Relaxed point defects in KCuO (Cmcm)

Each is one defect in a periodic cell, named by the atoms that it adds and removes. Nearby atoms may have rearranged, and its site needn't be the most stable one. Unless it was free, the lattice is the bulk crystal's, which may come from another functional.

One interstitial K atom (Cu16K17O16, charge +1), relaxed in r2SCAN:
49
Lattice="-10.442 0 0 -5.221 0 -9.7639 -5.221 -10.0051 0" pbc="T T T"
Cu -7.841 -4.971 -9.757
O -15.673 -8.63 -8.558
O -10.445 -8.627 -8.553
K -13.064 -7.914 -8.547
K -18.28 -7.815 -8.546
O -13.057 -3.56 -8.545
O -7.834 -3.605 -8.548
K -15.705 -3.087 -8.547
K -10.41 -3.088 -8.536
K -13.053 -1.048 -8.542
Cu -15.628 -9.977 -7.334
Cu -10.481 -9.977 -7.331
Cu -7.832 -4.971 -7.339
Cu -13.058 -4.904 -7.311
O -7.835 -6.374 -6.167
K -7.828 -1.985 -6.16
O -10.495 -1.365 -6.161
O -5.163 -1.359 -6.154
K -15.653 -6.996 -6.09
K -10.458 -6.994 -6.093
O -13.058 -6.301 -6.137
K -13.051 -1.909 -5.489
Cu -13.058 -5.015 -4.858
Cu -7.828 -5.047 -4.929
Cu -10.435 -0.041 -4.902
Cu -5.215 -0.034 -4.899
O -15.664 -8.7 -3.679
O -10.442 -8.692 -3.675
K -13.055 -8.011 -3.665
K -7.833 -8.008 -3.665
O -7.832 -3.687 -3.732
K -10.446 -3.12 -3.656
K -5.226 -3.113 -3.653
O -13.055 -3.688 -3.596
Cu -7.836 -5.015 -2.472
Cu -10.452 -0.037 -2.452
Cu -5.225 -0.034 -2.454
Cu -13.056 -5.047 -2.399
K -7.836 -1.91 -1.829
K -10.433 -6.996 -1.242
K -5.238 -6.997 -1.242
O -13.059 -6.375 -1.163
O -7.835 -6.299 -1.191
K -2.611 -1.985 -1.165
O -10.398 -1.357 -1.19
O -5.276 -1.36 -1.197
Cu -10.41 -9.978 -0.019
Cu -5.266 -9.973 -0.015
Cu -7.835 -4.902 -0.017

O in place of one Cu atom (Cu15K16O17, charge +1), loosely relaxed in r2SCAN:
48
Lattice="-10.442 0 0 -5.221 0 -9.7639 -5.221 -10.0051 0" pbc="T T T"
Cu -15.67 -9.988 -9.748
Cu -13.046 -4.993 -9.743
Cu -7.841 -4.985 -9.742
K -15.656 -2.826 -8.565
O -15.663 -8.665 -8.512
K -18.308 -7.999 -8.511
K -13.026 -7.991 -8.515
O -13.075 -3.633 -8.529
O -7.807 -3.625 -8.529
K -10.449 -3.056 -8.544
O -10.446 -8.384 -8.346
Cu -10.441 -9.802 -7.321
Cu -13.098 -4.972 -7.298
Cu -7.79 -4.967 -7.303
Cu -10.441 -0.009 -7.304
O -5.219 -1.244 -6.194
K -15.656 -6.986 -6.145
K -10.438 -6.863 -6.093
O -13.094 -6.322 -6.076
O -7.784 -6.321 -6.087
K -13.094 -1.996 -6.08
K -7.786 -1.986 -6.084
O -10.444 -1.368 -6.109
Cu -10.442 -9.961 -4.911
Cu -13.106 -4.979 -4.855
Cu -7.767 -4.979 -4.865
Cu -10.443 -0.055 -4.858
K -10.441 -3.228 -3.882
O -10.437 -8.643 -3.655
K -13.065 -7.959 -3.652
K -7.818 -7.952 -3.656
O -15.664 -8.768 -3.58
O -13.089 -3.634 -3.636
O -7.792 -3.637 -3.644
K -5.221 -3.002 -3.54
Cu -10.449 -0.225 -2.504
Cu -10.438 -9.978 -2.439
Cu -13.103 -4.978 -2.409
Cu -7.787 -4.98 -2.416
O -10.445 -1.876 -1.632
K -10.437 -6.923 -1.154
O -13.092 -6.338 -1.196
O -7.792 -6.341 -1.204
O -5.224 -1.314 -1.214
K -7.865 -1.962 -1.105
K -2.575 -1.942 -1.096
K -5.223 -7.295 -1.014
O -10.435 -0.766 -0.591
